Relaxed structures from a DFT study of an O vacancy holding one H in amorphous In-Zn oxide (In:Zn = 1:1)

They can include metastable forms and reference structures, such as a clean host or a free molecule. Learned potentials proposed many of the starting structures, and made any amorphous part.

A periodic cell (HIn36O89Zn36, net moment 1 μB), relaxed in HSE06:
162
Lattice="12.8171 0 0 0 12.8171 0 0 0 12.8171" pbc="T T T"
O 12.747 1.183 0.023
O 6.632 0.474 0.104
In 1.91 2.174 0.168
O 1.272 6.047 0.176
O 11.215 6.114 0.249
Zn 6.823 7.362 0.15
O 12.677 8.926 0.33
O 9.451 3.55 0.534
O 4.469 10.414 0.535
O 4.017 2.549 0.598
O 7.386 9.114 0.837
In 7.93 1.973 0.925
Zn 11.366 10.17 0.855
O 1.024 11.375 0.885
In 6.325 11.369 1.029
In 5.412 4.349 1.058
Zn 12.767 7.113 1.087
O 6.897 5.802 1.195
In 3.073 11.916 1.188
Zn 2.488 4.965 1.339
O 2.719 7.968 1.311
Zn 9.558 12.241 1.25
Zn 1.323 9.465 1.527
O 1.173 3.586 1.667
In 9.965 5.146 1.725
O 11.314 11.898 1.913
In 0.251 0.224 2.078
O 2.277 0.884 2.057
In 4.144 9.005 2.225
O 8.1 11.383 2.198
O 6.281 2.71 2.256
O 4.906 12.474 2.319
In 4.361 1.719 2.489
O 10.484 9.439 2.549
O 4.006 4.815 2.561
O 9.237 7.018 2.553
In 8.386 9.214 2.61
O 2.647 10.348 2.764
O 8.742 1.4 2.874
O 0.156 7.814 2.904
Zn 7.493 6.049 3.026
O 5.799 9.694 3.136
O 8.551 4.428 3.346
O 11.394 4.978 3.27
O 12.267 1.628 3.482
In 0.236 3.674 3.473
In 11.046 7.676 3.614
Zn 7.501 2.805 3.754
In 11.322 10.941 3.801
Zn 8.167 12.576 3.797
Zn 10.378 1.519 3.972
Zn 5.215 11.449 3.992
Zn 1.612 7.503 4.104
O 0.394 11.787 4.067
O 4.046 2.099 4.418
In 4.025 5.61 4.395
O 6.207 6.481 4.407
O 3.63 7.709 4.43
O 1.809 5.555 4.558
Zn 6.076 8.402 4.583
Zn 2.03 10.768 4.564
O 10.029 12.367 4.607
O 8.114 8.984 4.654
In 9.89 4.872 4.894
O 6.778 12.119 4.984
Zn 0.187 0.64 5.145
O 10.407 6.792 5.337
O 11.245 9.455 5.258
O 3.764 11.507 5.301
Zn 3.481 0.583 5.359
O 10.169 2.86 5.422
O 6.95 2.161 5.493
O 0.236 3.408 5.524
O 1.461 9.065 5.52
Zn 5.117 2.742 5.887
Zn 7.322 10.508 5.895
O 1.776 0.766 6.085
O 4.824 4.654 6.123
O 5.675 9.406 6.165
O 8.278 4.839 6.328
In 9.444 8.414 6.301
In 6.634 5.997 6.433
In 1.131 5.014 6.483
In 3.247 8.225 6.492
In 10.267 12.012 6.684
Zn 6.912 0.432 6.789
O 11.857 0.564 6.786
In 8.446 2.837 6.796
In 12.638 9.345 6.843
In 11.74 2.694 7.006
O 8.926 10.407 7.008
Zn 4.664 11.038 7.029
O 8.886 0.586 7.237
O 4.352 1.561 7.314
O 2.276 6.558 7.381
O 5.013 6.933 7.415
O 7.819 7.556 7.441
O 11.034 8.197 7.725
In 2.294 1.676 7.805
O 12.281 4.883 7.819
O 6.341 11.649 7.769
O 2.232 3.844 7.94
Zn 5.888 8.65 7.897
O 3.533 9.71 7.861
O 11.657 10.978 8.029
In 3.899 5.206 8.088
O 10.072 2.983 8.201
O 7.218 2.143 8.368
O 0.891 8.835 8.532
O 0.291 2.061 8.599
Zn 7.898 10.94 8.713
Zn 5.401 2.213 8.928
In 11.765 6.688 8.92
In 12.628 12.74 8.937
O 1.995 12.695 8.982
In 9.021 1.376 9.242
Zn 10.796 9.593 9.213
Zn 1.891 7.267 9.362
In 2.153 10.324 9.376
O 4.774 3.936 9.469
In 8.161 7.416 9.508
In 0.731 3.869 9.575
Zn 10.284 4.159 9.698
O 6.182 8.642 9.747
O 8.89 9.514 9.71
O 9.911 6.064 9.77
H 6.785 5.987 9.86
O 3.525 6.287 10.035
O 8.35 12.38 10.05
O 0.528 5.962 10.094
O 11.019 0.603 10.193
Zn 5.372 6.853 10.248
Zn 3.423 0.039 10.432
O 3.821 10.985 10.351
O 5.15 0.959 10.454
O 11.467 8.262 10.523
O 0.382 11.093 10.516
O 9.228 2.829 10.763
O 2.13 8.585 10.944
O 11.846 3.782 10.977
Zn 3.631 4.324 10.962
Zn 6.666 12.65 10.959
O 1.979 3.32 11.183
Zn 0.242 9.137 11.24
In 4.982 9.696 11.313
Zn 9.91 12.257 11.268
Zn 10.351 7.05 11.612
O 8.429 7.528 11.65
O 6.688 10.843 11.72
In 8.195 4.385 11.763
In 8.374 9.629 11.783
Zn 12.738 5.213 11.949
In 10.988 2.117 11.962
Zn 0.779 12.276 11.972
O 5.09 7.751 12.055
O 2.606 0.277 12.173
Zn 5.278 1.802 12.177
In 2.993 7.115 12.21
O 6.625 3.255 12.427
O 9.944 10.769 12.467
O 3.903 5.222 12.658
O 9.534 0.815 12.768

A periodic cell (HIn36O89Zn36, charge -1), relaxed in r2SCAN:
162
Lattice="12.8171 0 0 0 12.8171 0 0 0 12.8171" pbc="T T T"
O 12.778 1.128 0.047
In 8.035 2.35 0.149
Zn 6.992 7.176 0.068
In 1.907 2.166 0.153
O 11.193 6.121 0.24
O 1.15 6.039 0.297
O 12.691 9.008 0.415
O 4.022 2.608 0.468
O 4.585 10.722 0.458
O 9.838 3.317 0.672
O 7.362 9.009 0.711
Zn 11.232 10.217 0.84
In 5.457 4.451 0.927
In 6.425 11.757 0.869
O 1.067 11.399 0.954
Zn 12.622 7.181 1.125
In 3.115 12.02 1.243
Zn 2.477 4.88 1.376
O 6.649 6.011 1.483
Zn 9.538 12.723 1.547
O 1.114 3.558 1.615
In 10.01 5.061 1.716
O 2.645 7.845 1.696
In 4.365 9.015 1.732
Zn 1.294 9.525 1.71
O 6.437 2.759 1.943
O 11.257 11.947 1.891
In 0.26 0.232 2.111
O 2.315 0.973 2.078
O 8.085 11.421 2.108
O 5.027 12.639 2.3
In 4.44 1.923 2.412
O 9.271 6.932 2.538
In 8.245 9.214 2.546
O 10.404 9.449 2.507
O 4.025 4.516 2.577
O 2.861 10.368 2.696
O 8.868 1.277 2.907
O 0.139 7.869 2.938
O 5.796 9.53 3.126
Zn 7.543 6.078 3.162
O 8.568 4.383 3.316
O 11.438 4.939 3.302
O 12.289 1.625 3.522
Zn 7.583 2.694 3.509
In 0.305 3.68 3.508
Zn 1.853 7.307 3.621
In 10.991 7.712 3.637
In 11.295 10.926 3.774
Zn 5.206 11.351 3.817
Zn 8.171 12.526 3.822
O 0.402 11.777 4.005
Zn 10.418 1.513 4.061
O 4.115 2.099 4.383
O 1.808 5.372 4.399
In 4.09 5.431 4.4
O 6.142 6.438 4.461
Zn 2.087 10.785 4.478
Zn 5.507 8.296 4.62
O 8.257 8.862 4.582
O 3.57 7.527 4.651
O 10.029 12.345 4.658
In 9.905 4.845 4.88
O 6.78 11.922 4.916
Zn 3.534 0.544 5.236
Zn 0.183 0.629 5.164
O 11.217 9.447 5.242
O 3.849 11.47 5.229
O 7.023 2.037 5.407
O 10.474 6.743 5.378
O 10.206 2.844 5.494
O 1.436 9.281 5.547
O 0.332 3.251 5.575
Zn 7.377 10.23 5.674
Zn 5.228 2.699 5.827
O 1.831 0.614 6.021
O 4.852 4.558 6.186
O 5.763 9.319 6.24
O 8.258 4.789 6.268
In 9.472 8.365 6.326
In 1.203 4.918 6.434
In 6.662 6.038 6.476
Zn 6.924 0.23 6.559
In 2.922 8.224 6.592
In 10.203 12.04 6.737
O 11.837 0.551 6.811
In 8.43 2.812 6.815
In 12.606 9.427 6.839
O 8.878 10.418 6.95
Zn 4.747 10.98 6.932
In 11.726 2.712 7.078
O 4.369 1.507 7.206
O 8.762 0.659 7.268
O 2.224 6.444 7.434
O 7.884 7.506 7.447
O 5.024 6.857 7.495
In 2.285 1.609 7.726
O 11.086 8.198 7.732
O 12.356 4.822 7.794
O 3.696 9.613 7.918
O 6.262 11.757 7.864
O 2.319 3.769 7.971
In 3.939 5.186 8.137
Zn 5.585 8.622 8.079
O 11.588 10.958 8.091
O 10.058 3.008 8.314
O 1.081 8.79 8.378
O 0.323 2.015 8.603
O 7.246 2.56 8.642
Zn 7.84 10.861 8.623
Zn 5.354 2.068 8.752
In 11.809 6.63 8.872
O 1.993 12.625 8.924
In 12.612 12.71 8.975
Zn 10.675 9.537 9.245
In 9.072 1.384 9.322
In 2.177 10.301 9.367
In 8.105 7.108 9.499
Zn 1.87 7.227 9.453
In 0.728 3.838 9.572
O 4.894 3.89 9.558
O 8.754 9.388 9.602
O 10.04 6.014 9.797
O 6.041 8.426 9.94
O 8.391 12.327 9.941
Zn 10.134 4.121 9.957
In 7.052 4.279 10.043
O 0.534 5.917 10.141
O 3.509 6.242 10.081
O 11.024 0.615 10.216
O 5.082 0.942 10.314
O 3.831 11.005 10.319
Zn 3.355 0.041 10.401
O 11.53 8.251 10.474
O 0.41 11.092 10.528
Zn 6.637 12.645 10.695
Zn 5.2 6.859 10.78
O 9.012 2.8 10.909
O 11.849 3.732 10.996
Zn 3.587 4.368 11.014
O 2.022 8.58 10.983
O 2.003 3.294 11.156
Zn 0.154 9.222 11.314
In 5.018 9.788 11.346
Zn 9.923 12.182 11.261
Zn 10.411 7.053 11.565
O 8.511 7.447 11.602
O 6.757 10.925 11.649
H 6.243 6.081 11.7
In 8.367 9.563 11.7
Zn 5.218 1.93 11.969
O 6.487 3.53 12.012
Zn 12.681 5.185 11.989
Zn 0.783 12.233 12.018
In 11.04 2.105 12.08
O 10.127 10.531 12.13
O 2.597 0.279 12.153
In 2.747 7.192 12.402
O 4.686 8.096 12.526
O 6.684 0.714 12.58
O 9.531 0.722 12.663
O 3.783 5.314 12.714

A periodic cell (HIn36O89Zn36, charge -1), relaxed in HSE06:
162
Lattice="12.8171 0 0 0 12.8171 0 0 0 12.8171" pbc="T T T"
O 12.774 1.143 0.051
In 8.054 2.36 0.123
In 1.903 2.171 0.166
O 1.208 6.067 0.234
O 11.209 6.118 0.233
O 12.673 9.02 0.416
O 4.014 2.592 0.496
O 4.567 10.769 0.464
O 9.829 3.334 0.666
O 7.388 8.998 0.718
Zn 11.201 10.217 0.832
O 1.059 11.413 0.943
In 6.418 11.763 0.883
In 5.478 4.449 0.959
Zn 12.672 7.178 1.088
In 3.096 12.044 1.238
Zn 2.495 4.894 1.374
O 6.71 5.993 1.416
O 1.136 3.576 1.632
Zn 9.527 12.734 1.556
In 10.007 5.071 1.713
O 2.63 7.86 1.692
In 4.324 9.065 1.746
Zn 1.293 9.532 1.677
O 11.246 11.947 1.892
O 6.411 2.764 1.972
In 0.242 0.233 2.099
O 2.294 0.972 2.078
O 8.074 11.421 2.109
O 5.019 12.647 2.306
In 4.451 1.91 2.421
O 9.293 6.925 2.544
In 8.265 9.209 2.531
O 10.408 9.454 2.516
O 4.044 4.602 2.597
O 2.832 10.398 2.687
O 8.861 1.272 2.93
O 0.122 7.82 2.928
Zn 7.52 6.085 3.137
O 5.749 9.536 3.139
O 8.557 4.399 3.321
O 11.418 4.892 3.294
O 12.284 1.628 3.509
Zn 7.589 2.701 3.512
In 0.287 3.667 3.5
Zn 1.862 7.267 3.557
In 10.994 7.709 3.619
In 11.289 10.932 3.769
Zn 5.211 11.366 3.821
Zn 8.184 12.499 3.827
O 0.376 11.804 3.986
Zn 10.417 1.52 4.068
O 4.137 2.116 4.383
O 1.811 5.381 4.412
In 4.075 5.468 4.423
O 6.15 6.445 4.517
Zn 2.076 10.853 4.46
Zn 5.472 8.293 4.608
O 8.258 8.883 4.56
O 3.535 7.554 4.712
O 10.039 12.342 4.664
In 9.898 4.849 4.869
O 6.789 11.904 4.924
Zn 0.183 0.638 5.159
O 11.202 9.46 5.236
O 3.852 11.493 5.231
Zn 3.547 0.577 5.268
O 7.014 2.054 5.44
O 10.474 6.746 5.351
O 10.208 2.856 5.499
O 1.345 9.403 5.546
O 0.335 3.262 5.562
Zn 7.365 10.207 5.694
Zn 5.223 2.742 5.837
O 1.832 0.635 6.018
O 4.839 4.626 6.2
O 8.272 4.769 6.267
In 9.493 8.379 6.29
O 5.77 9.236 6.265
In 1.214 4.918 6.428
In 6.717 6.037 6.521
Zn 6.937 0.23 6.552
In 2.727 8.301 6.576
In 10.2 12.051 6.735
O 11.834 0.554 6.81
In 8.442 2.808 6.826
In 12.549 9.476 6.853
O 8.891 10.424 6.944
Zn 4.749 10.942 6.909
In 11.733 2.721 7.062
O 4.349 1.567 7.227
O 8.772 0.659 7.274
O 2.349 6.424 7.379
O 7.985 7.477 7.436
In 2.268 1.602 7.731
O 12.364 4.847 7.749
O 11.092 8.2 7.726
O 6.264 11.727 7.82
O 3.676 9.573 7.888
O 2.292 3.759 7.972
In 3.932 5.106 8.143
O 5.4 6.6 8.059
Zn 5.512 8.602 8.077
O 11.582 10.973 8.096
O 10.075 2.992 8.309
O 1.11 8.759 8.309
O 0.312 2.025 8.592
Zn 7.844 10.86 8.622
O 7.258 2.549 8.651
Zn 5.365 2.047 8.789
In 11.793 6.621 8.848
O 1.975 12.641 8.929
In 12.611 12.716 8.971
In 9.088 1.378 9.319
Zn 10.665 9.522 9.259
In 2.17 10.253 9.393
In 8.174 7.07 9.473
Zn 1.859 7.194 9.456
In 0.725 3.821 9.582
O 4.896 3.865 9.593
O 8.755 9.392 9.605
O 10.065 5.996 9.799
O 6.002 8.567 9.937
O 8.379 12.342 9.942
Zn 10.152 4.1 9.955
In 7.068 4.263 10.062
O 0.507 5.895 10.093
O 3.443 6.204 10.112
O 11.032 0.593 10.211
O 5.083 0.922 10.347
Zn 5.292 6.787 10.277
O 3.807 10.968 10.329
Zn 3.357 0.01 10.412
O 11.535 8.231 10.47
O 0.43 11.066 10.518
Zn 6.648 12.643 10.742
O 9.039 2.774 10.908
O 11.86 3.721 11.004
Zn 3.592 4.355 11.044
O 2.037 8.555 10.972
O 1.989 3.299 11.173
Zn 0.162 9.191 11.325
Zn 9.901 12.186 11.27
In 5.009 9.781 11.383
H 6.07 6.155 11.559
Zn 10.379 7.05 11.575
O 8.465 7.436 11.566
In 8.342 9.541 11.693
O 6.75 10.923 11.688
Zn 5.231 1.927 12.002
O 6.503 3.523 12.029
Zn 12.7 5.203 11.972
Zn 0.788 12.235 12.007
In 11.044 2.111 12.088
O 10.092 10.522 12.124
O 2.586 0.293 12.153
In 2.875 7.156 12.354
O 6.706 0.721 12.614
O 4.735 8.14 12.649
O 9.548 0.734 12.672
O 3.822 5.282 12.739
Zn 6.791 7.229 12.811

A periodic cell (HIn36O89Zn36, charge +1), relaxed in r2SCAN:
162
Lattice="12.8171 0 0 0 12.8171 0 0 0 12.8171" pbc="T T T"
O 12.781 1.12 0.045
O 6.689 0.461 0.113
In 1.881 2.167 0.088
O 1.242 5.951 0.148
Zn 6.832 7.251 0.067
O 11.164 6.115 0.177
O 12.694 8.899 0.273
O 3.969 2.469 0.579
O 4.498 10.352 0.605
O 9.809 3.266 0.739
In 8.037 2.059 0.781
O 7.357 9.002 0.822
Zn 11.36 10.093 0.863
O 1.023 11.352 0.915
In 5.472 4.354 0.969
Zn 12.742 7.076 1.005
In 6.355 11.347 1.035
O 6.958 5.764 1.185
O 2.701 7.935 1.233
Zn 9.532 12.168 1.187
Zn 2.498 4.899 1.335
In 3.09 11.859 1.279
Zn 1.302 9.412 1.525
O 1.213 3.484 1.65
In 9.905 5.088 1.632
O 11.282 11.844 1.888
In 0.224 0.185 2.104
O 6.354 2.748 2.188
O 8.132 11.268 2.183
In 4.122 8.866 2.304
O 4.967 12.497 2.291
O 2.327 0.676 2.484
In 4.493 1.776 2.468
O 4.047 4.758 2.505
O 10.459 9.347 2.532
O 9.192 6.962 2.576
In 8.344 9.081 2.624
O 8.704 1.37 2.84
O 0.186 7.824 2.8
O 2.634 10.272 2.752
Zn 7.458 5.977 3.032
O 11.402 5.064 3.212
O 5.763 9.649 3.248
O 8.554 4.364 3.293
In 0.214 3.695 3.437
O 12.217 1.633 3.462
In 11.089 7.532 3.533
Zn 7.516 2.758 3.75
Zn 8.185 12.534 3.693
In 11.242 10.899 3.779
Zn 10.325 1.556 3.913
Zn 5.158 11.44 3.947
Zn 1.631 7.435 3.96
O 0.307 11.779 4.091
O 3.582 7.692 4.23
In 4.07 5.581 4.35
O 3.975 2.164 4.384
O 1.813 5.494 4.447
O 6.172 6.442 4.362
Zn 2.842 0.613 4.47
Zn 1.953 10.763 4.494
O 9.989 12.376 4.608
Zn 5.958 8.389 4.692
O 8.01 8.948 4.728
In 9.858 4.856 4.861
O 6.787 12.033 4.876
O 3.652 11.664 5.104
Zn 0.034 0.653 5.154
O 11.246 9.417 5.226
O 10.494 6.743 5.331
O 10.139 2.839 5.438
O 1.433 9.048 5.391
O 6.915 2.129 5.539
O 0.295 3.338 5.489
Zn 5.054 2.658 5.846
Zn 7.423 10.474 5.831
O 1.728 0.661 5.981
O 4.845 4.649 6.15
O 8.221 4.83 6.245
In 9.571 8.408 6.255
In 1.263 4.956 6.406
In 6.685 6.195 6.426
In 3.149 8.367 6.431
Zn 6.886 0.31 6.499
O 5.302 8.103 6.512
In 10.22 12.089 6.694
O 11.782 0.606 6.813
In 12.674 9.377 6.787
In 8.401 2.88 6.879
In 11.737 2.761 6.997
O 9.002 10.43 6.991
Zn 4.262 11.879 6.964
O 8.682 0.614 7.277
O 4.523 1.126 7.307
O 2.578 6.473 7.273
O 8.031 7.561 7.359
O 6.338 11.213 7.464
O 3.638 10.102 7.618
In 2.34 1.566 7.67
O 12.409 4.837 7.743
O 11.158 8.198 7.712
O 2.336 3.701 7.858
Zn 5.499 9.439 7.999
O 11.716 10.963 8.006
In 3.99 4.996 8.108
O 1.247 8.783 8.244
O 10.087 3.012 8.253
O 0.354 1.998 8.53
O 5.979 5.989 8.468
O 7.301 2.502 8.741
Zn 7.974 10.922 8.662
Zn 5.434 1.924 8.891
H 6.408 5.2 8.86
In 11.765 6.596 8.855
O 2.101 12.643 8.932
In 12.669 12.715 8.923
Zn 10.837 9.579 9.196
In 9.143 1.352 9.295
Zn 1.918 7.178 9.278
In 2.226 10.323 9.309
In 8.148 7.482 9.389
In 0.741 3.797 9.53
O 4.863 3.672 9.558
O 6.125 8.661 9.638
O 9.925 6.049 9.725
O 8.931 9.513 9.695
Zn 10.186 4.146 9.873
O 0.56 5.908 10.04
O 3.493 6.123 9.954
O 8.371 12.329 9.989
O 11.049 0.542 10.149
Zn 5.193 7.019 10.091
O 3.895 10.928 10.325
O 5.192 0.809 10.479
In 7.298 3.928 10.497
O 11.529 8.227 10.463
O 0.462 11.053 10.481
Zn 3.423 12.791 10.5
O 2.157 8.514 10.84
O 9.16 2.786 10.861
O 11.86 3.724 10.953
Zn 3.664 4.205 10.972
Zn 6.78 12.613 11.028
O 2.019 3.205 11.084
Zn 0.284 9.095 11.207
Zn 9.993 12.163 11.217
In 4.984 9.666 11.427
Zn 10.315 7.017 11.512
O 8.356 7.455 11.521
O 6.72 10.798 11.736
In 8.391 9.555 11.793
Zn 12.687 5.193 11.894
O 5.082 7.657 11.983
Zn 0.779 12.196 11.996
In 10.968 2.152 12.12
Zn 5.261 1.695 12.207
In 2.958 7.04 12.174
O 2.619 0.221 12.258
O 6.592 3.186 12.317
O 9.983 10.69 12.427
O 3.88 5.154 12.622
O 9.53 0.688 12.673

A periodic cell (HIn36O89Zn36, charge +1), relaxed in HSE06:
162
Lattice="12.8171 0 0 0 12.8171 0 0 0 12.8171" pbc="T T T"
O 6.697 0.465 0.119
O 12.772 1.134 0.058
In 1.875 2.164 0.094
Zn 6.847 7.264 0.061
O 1.262 5.955 0.156
O 11.179 6.101 0.178
O 12.678 8.9 0.28
O 3.964 2.457 0.58
O 4.502 10.375 0.601
O 9.794 3.283 0.736
In 8.035 2.068 0.782
O 7.38 9.009 0.825
Zn 11.336 10.085 0.871
O 1.028 11.356 0.906
In 5.471 4.362 0.968
Zn 12.755 7.073 1.007
In 6.35 11.36 1.029
O 6.914 5.791 1.199
O 2.717 7.965 1.211
Zn 9.544 12.175 1.189
Zn 2.508 4.885 1.34
In 3.086 11.869 1.274
Zn 1.318 9.421 1.485
In 9.931 5.087 1.642
O 1.218 3.472 1.667
O 11.286 11.83 1.907
In 0.222 0.167 2.103
O 6.366 2.755 2.176
O 8.121 11.274 2.169
In 4.111 8.889 2.305
O 4.962 12.497 2.284
In 4.525 1.768 2.443
O 2.308 0.66 2.475
O 4.06 4.77 2.51
O 9.211 6.961 2.551
In 8.346 9.093 2.623
O 10.447 9.357 2.555
O 2.628 10.283 2.742
O 8.703 1.366 2.843
O 0.167 7.787 2.818
Zn 7.468 5.977 3.025
O 11.394 5.019 3.217
O 8.564 4.373 3.294
O 5.743 9.651 3.251
In 0.172 3.641 3.419
O 12.206 1.601 3.461
In 11.074 7.542 3.532
Zn 7.525 2.764 3.746
Zn 8.188 12.522 3.687
In 11.242 10.893 3.796
Zn 10.315 1.544 3.936
Zn 5.156 11.449 3.948
Zn 1.623 7.439 3.986
O 0.304 11.756 4.102
O 3.596 7.705 4.22
In 4.073 5.593 4.348
O 4.035 2.123 4.351
O 6.187 6.428 4.378
Zn 2.859 0.616 4.456
O 1.855 5.526 4.5
Zn 1.959 10.744 4.494
O 9.988 12.357 4.622
Zn 5.948 8.368 4.671
O 8.011 8.953 4.717
In 9.856 4.85 4.862
O 6.792 12.032 4.88
O 3.646 11.664 5.111
Zn 0.037 0.618 5.158
O 11.254 9.409 5.235
O 10.458 6.747 5.302
O 10.127 2.844 5.445
O 1.446 9.04 5.42
O 0.246 3.387 5.468
O 6.93 2.149 5.55
Zn 5.053 2.659 5.84
Zn 7.432 10.474 5.835
O 1.734 0.749 5.949
O 4.809 4.642 6.133
O 8.222 4.834 6.24
In 9.57 8.404 6.256
In 1.254 4.955 6.409
In 6.696 6.199 6.431
In 3.166 8.35 6.431
Zn 6.912 0.329 6.48
O 5.306 8.104 6.501
In 10.22 12.093 6.705
O 11.779 0.604 6.806
In 12.673 9.366 6.795
In 8.398 2.902 6.897
In 11.739 2.754 6.989
O 9.016 10.429 6.988
Zn 4.276 11.857 6.969
O 8.69 0.607 7.292
O 4.516 1.128 7.318
O 2.568 6.486 7.292
O 8.045 7.55 7.375
O 6.337 11.188 7.463
O 3.63 10.074 7.629
In 2.342 1.564 7.669
O 12.408 4.84 7.744
O 11.164 8.178 7.699
O 2.308 3.699 7.843
Zn 5.5 9.416 8.006
O 11.722 10.963 7.991
In 3.965 4.991 8.093
O 10.095 3.004 8.241
O 1.212 8.796 8.275
O 5.938 5.964 8.423
O 0.353 1.991 8.522
O 7.313 2.524 8.747
Zn 7.983 10.933 8.66
H 6.381 5.198 8.829
Zn 5.446 1.941 8.906
In 11.769 6.594 8.857
O 2.09 12.642 8.918
In 12.665 12.711 8.918
Zn 10.837 9.563 9.181
In 9.132 1.368 9.3
Zn 1.922 7.174 9.288
In 2.218 10.312 9.314
In 8.161 7.48 9.402
O 4.779 3.655 9.52
In 0.731 3.783 9.525
O 6.131 8.635 9.644
O 9.945 6.048 9.727
O 8.932 9.518 9.697
Zn 10.213 4.139 9.858
O 0.554 5.892 10.027
O 3.5 6.125 9.96
O 8.357 12.348 9.989
O 11.038 0.525 10.117
Zn 5.225 6.975 10.108
O 3.875 10.903 10.338
O 5.184 0.806 10.483
In 7.343 4.006 10.531
O 11.536 8.224 10.453
O 0.471 11.062 10.478
Zn 3.423 12.773 10.5
O 9.177 2.795 10.857
O 2.151 8.497 10.852
O 11.869 3.714 10.96
Zn 3.635 4.216 10.96
Zn 6.769 12.611 11.035
O 1.978 3.23 11.112
Zn 0.285 9.093 11.211
Zn 9.972 12.189 11.22
In 4.985 9.661 11.431
Zn 10.332 7.012 11.514
O 8.383 7.484 11.524
O 6.714 10.79 11.739
In 8.391 9.569 11.791
Zn 12.716 5.189 11.89
O 5.082 7.668 11.985
Zn 0.779 12.209 11.995
In 10.959 2.176 12.133
Zn 5.279 1.716 12.197
In 2.971 7.035 12.178
O 2.613 0.23 12.255
O 6.604 3.197 12.319
O 9.972 10.702 12.427
O 3.887 5.15 12.622
O 9.54 0.708 12.685

A periodic cell (HIn36O89Zn36, charge +1), relaxed in r2SCAN:
162
Lattice="12.8171 0 0 0 12.8171 0 0 0 12.8171" pbc="T T T"
O 12.801 1.036 0.073
In 1.865 2.077 0.111
In 7.975 2.364 0.189
O 1.248 5.917 0.171
O 11.184 6.121 0.186
Zn 6.849 7.284 0.234
H 7.321 5.549 0.409
O 12.685 8.933 0.353
O 3.883 2.457 0.504
O 9.803 3.345 0.574
O 4.634 10.369 0.625
O 7.418 9.094 0.785
Zn 11.289 10.161 0.861
In 6.408 11.566 0.935
In 5.613 4.767 0.991
Zn 12.777 7.085 1.023
O 1.08 11.3 0.994
Zn 2.536 4.785 1.333
O 2.725 7.906 1.282
In 3.176 11.826 1.333
Zn 9.527 12.692 1.478
In 9.898 5.112 1.615
Zn 1.408 9.383 1.551
O 1.185 3.442 1.652
O 6.479 2.917 1.881
O 5.847 6.851 1.933
O 11.239 11.91 1.888
O 8.118 11.42 2.15
In 0.269 0.118 2.155
In 4.397 8.629 2.212
O 5.04 12.633 2.252
In 4.575 2.022 2.388
O 2.333 0.664 2.458
O 4.116 4.497 2.549
O 9.122 6.998 2.483
O 10.375 9.405 2.537
In 8.212 9.24 2.664
O 2.843 10.178 2.743
O 8.828 1.322 2.831
O 0.163 7.749 2.853
Zn 7.378 6.207 3.096
O 8.441 4.505 3.22
O 11.339 4.96 3.203
In 0.178 3.635 3.434
O 5.841 9.596 3.372
O 12.24 1.573 3.491
Zn 7.586 2.758 3.491
In 11.014 7.598 3.489
In 11.225 10.901 3.776
Zn 5.157 11.403 3.84
Zn 8.132 12.582 3.773
Zn 1.688 7.39 3.934
Zn 10.369 1.506 4.01
O 0.332 11.699 4.088
O 4.085 2.152 4.34
In 4.169 5.541 4.34
O 3.64 7.627 4.292
Zn 2.928 0.618 4.396
Zn 2.021 10.67 4.422
O 1.91 5.441 4.463
O 6.212 6.338 4.635
O 9.974 12.35 4.643
In 9.794 4.872 4.818
Zn 5.9 8.282 4.816
O 8.019 8.925 4.762
O 6.744 12.002 4.897
O 3.667 11.659 5.036
Zn 0.054 0.565 5.173
O 11.228 9.431 5.243
O 6.98 2.117 5.346
O 10.447 6.757 5.266
O 10.15 2.861 5.425
O 1.439 9.004 5.384
O 0.243 3.349 5.492
Zn 5.146 2.64 5.81
Zn 7.388 10.437 5.842
O 1.772 0.724 5.886
O 4.931 4.603 6.33
O 8.288 4.82 6.33
In 9.55 8.389 6.269
In 1.246 4.923 6.397
Zn 6.865 0.309 6.468
In 3.114 8.296 6.468
In 6.697 6.088 6.698
O 5.247 7.962 6.682
In 10.212 12.053 6.723
O 11.769 0.588 6.804
In 8.409 2.824 6.766
In 12.666 9.339 6.78
Zn 4.271 11.808 6.881
In 11.706 2.747 7.017
O 8.983 10.416 6.999
O 8.661 0.614 7.24
O 4.511 1.058 7.19
O 2.517 6.409 7.326
O 8.004 7.58 7.391
O 6.31 11.164 7.472
In 2.293 1.508 7.645
O 3.603 10.083 7.599
O 11.152 8.155 7.715
O 12.385 4.796 7.764
O 2.3 3.636 7.863
O 11.698 10.942 8.045
Zn 5.444 9.417 8.051
In 3.928 4.938 8.152
O 1.248 8.735 8.227
O 10.034 2.986 8.286
O 0.317 1.954 8.544
O 7.149 2.466 8.519
Zn 7.947 10.866 8.664
Zn 5.304 1.805 8.778
In 11.717 6.544 8.882
O 2.061 12.61 8.926
In 12.626 12.688 8.991
O 6.617 5.8 9.154
Zn 10.814 9.535 9.223
In 9.053 1.379 9.279
Zn 1.895 7.117 9.306
In 2.207 10.26 9.317
In 8.109 7.434 9.428
In 0.704 3.753 9.538
O 4.768 3.574 9.551
O 6.094 8.663 9.675
O 8.905 9.48 9.685
O 9.876 5.997 9.769
Zn 10.09 4.1 9.946
O 3.549 6.072 9.928
O 8.357 12.347 9.935
In 6.891 3.914 10.073
O 0.534 5.848 10.057
Zn 5.274 6.942 10.144
O 11.001 0.632 10.194
O 5.105 0.8 10.407
O 3.868 10.855 10.35
O 11.518 8.158 10.464
O 0.451 11.012 10.496
Zn 3.374 12.714 10.502
O 8.725 2.914 10.774
O 2.084 8.442 10.845
Zn 6.71 12.632 10.891
O 11.79 3.688 10.968
O 1.964 3.196 11.121
Zn 3.619 4.179 11.054
Zn 9.945 12.187 11.243
Zn 0.225 9.055 11.271
In 5.064 9.659 11.445
Zn 10.275 7.006 11.549
O 8.34 7.457 11.564
O 6.769 10.871 11.694
In 8.435 9.573 11.796
Zn 12.674 5.175 11.916
O 6.32 3.476 12.035
O 5.073 7.646 11.994
Zn 5.162 1.82 12.088
In 11.098 2.081 12.149
Zn 0.829 12.062 12.053
In 2.949 7.059 12.219
O 10.156 10.594 12.194
O 2.619 0.137 12.265
O 9.517 0.771 12.61
O 6.681 0.658 12.718
O 3.877 5.184 12.67
